Relaxed crystal structures

NaLiY2F8 (Cmcm), relaxed in r2SCAN+rVV10:
{"group": "Cmcm", "cell": {"a": 10.409, "b": 8.241, "c": 6.982}, "sites": [["Na", "4c", 0, 0.338, 0.25], ["Li", "4a", 0, 0, 0], ["Y", "8g", 0.1863, 0.7356, 0.25], ["F", "4c", 0, 0.6058, 0.25], ["F", "4c", 0, 0.9131, 0.25], ["F", "8g", 0.2166, 0.4705, 0.25], ["F", "16h", 0.1368, 0.198, 0.0517]]}

NaF (P42/mcm), relaxed in r2SCAN+rVV10:
{"group": "P4_2/mcm", "cell": {"a": 13.745, "c": 4.537}, "sites": [["Na", "4i", 0.2457, 0.2457, 0], ["Na", "4i", 0.4164, 0.4164, 0], ["Na", "8n", 0.4177, 0.0838, 0], ["Na", "8n", 0.2551, 0.9195, 0], ["Na", "8n", 0.4159, 0.7499, 0], ["F", "4j", 0.2458, 0.2458, 0.5], ["F", "4j", 0.4164, 0.4164, 0.5], ["F", "8n", 0.4182, 0.9162, 0], ["F", "8n", 0.2536, 0.0811, 0], ["F", "8n", 0.4157, 0.2502, 0]]}

NaF (Cmme), relaxed in r2SCAN+rVV10:
{"group": "Cmme", "cell": {"a": 50.357, "b": 4.538, "c": 9.144}, "sites": [["F", "4g", 0, 0.25, 0.3733], ["Na", "4g", 0, 0.25, 0.6255], ["Na", "8n", 0.0442, 0.25, 0.3793], ["F", "8n", 0.0443, 0.25, 0.6241], ["Na", "8n", 0.0925, 0.25, 0.1211], ["F", "8n", 0.0893, 0.25, 0.37], ["Na", "8n", 0.0893, 0.25, 0.6307], ["F", "8n", 0.0921, 0.25, 0.8782], ["F", "8n", 0.1371, 0.25, 0.1257], ["Na", "8n", 0.1356, 0.25, 0.3757], ["F", "8n", 0.1356, 0.25, 0.6243], ["Na", "8n", 0.137, 0.25, 0.8742], ["Na", "8n", 0.1821, 0.25, 0.1254], ["F", "8n", 0.1815, 0.25, 0.3754], ["Na", "8n", 0.1815, 0.25, 0.6246], ["F", "8n", 0.1821, 0.25, 0.8746], ["F", "8n", 0.2274, 0.25, 0.1252], ["Na", "8n", 0.2272, 0.25, 0.3753], ["F", "8n", 0.2272, 0.25, 0.6248], ["Na", "8n", 0.2274, 0.25, 0.8747]]}

NaF (Cmcm), relaxed in r2SCAN+rVV10:
{"group": "Cmcm", "cell": {"a": 32.089, "b": 13.736, "c": 4.536}, "sites": [["F", "4c", 0, 0.2503, 0.25], ["Na", "4c", 0, 0.4173, 0.25], ["F", "4c", 0, 0.5827, 0.25], ["Na", "4c", 0, 0.7488, 0.25], ["Na", "8g", 0.0697, 0.2539, 0.25], ["F", "8g", 0.0711, 0.4176, 0.25], ["Na", "8g", 0.0711, 0.583, 0.25], ["F", "8g", 0.0698, 0.7477, 0.25], ["Na", "8g", 0.1463, 0.0804, 0.25], ["F", "8g", 0.1407, 0.2452, 0.25], ["Na", "8g", 0.142, 0.4156, 0.25], ["F", "8g", 0.142, 0.5847, 0.25], ["Na", "8g", 0.1407, 0.755, 0.25], ["F", "8g", 0.1457, 0.9191, 0.25], ["F", "8g", 0.2164, 0.0836, 0.25], ["Na", "8g", 0.2139, 0.2497, 0.25], ["F", "8g", 0.2128, 0.4161, 0.25], ["Na", "8g", 0.2128, 0.584, 0.25], ["F", "8g", 0.2138, 0.7503, 0.25], ["Na", "8g", 0.2163, 0.9163, 0.25]]}

NaF (P42/m), relaxed in r2SCAN+rVV10:
{"group": "P4_2/m", "cell": {"a": 13.385, "c": 4.537}, "sites": [["Na", "2c", 0, 0.5, 0], ["F", "2d", 0, 0.5, 0.5], ["F", "4j", 0.2695, 0.9361, 0], ["Na", "4j", 0.2703, 0.935, 0.5], ["F", "4j", 0.2063, 0.1831, 0], ["Na", "4j", 0.2065, 0.1845, 0.5], ["Na", "4j", 0.3461, 0.0867, 0], ["F", "4j", 0.3463, 0.0867, 0.5], ["Na", "4j", 0.4167, 0.8521, 0], ["F", "4j", 0.417, 0.8519, 0.5], ["Na", "4j", 0.2946, 0.3275, 0], ["F", "4j", 0.2947, 0.3279, 0.5], ["F", "4j", 0.4376, 0.235, 0], ["Na", "4j", 0.4376, 0.2353, 0.5], ["F", "4j", 0.3822, 0.4732, 0], ["Na", "4j", 0.3822, 0.4733, 0.5]]}

NaYF4 (P3), relaxed in r2SCAN+rVV10:
{"group": "P3", "cell": {"a": 5.922, "c": 7.02}, "sites": [["Y", "1a", 0, 0, 0.255], ["Y", "1a", 0, 0, 0.7432], ["Y", "1c", "2/3", "1/3", -0.0063], ["Na", "1c", "2/3", "1/3", 0.4919], ["Na", "1b", "1/3", "2/3", 0.0902], ["Na", "1b", "1/3", "2/3", 0.5928], ["F", "3d", 0.6398, 0.048, 0.2283], ["F", "3d", 0.6365, 0.0436, 0.7634], ["F", "3d", 0.7341, 0.7536, -0.0027], ["F", "3d", 0.7329, 0.7619, 0.4982]]}
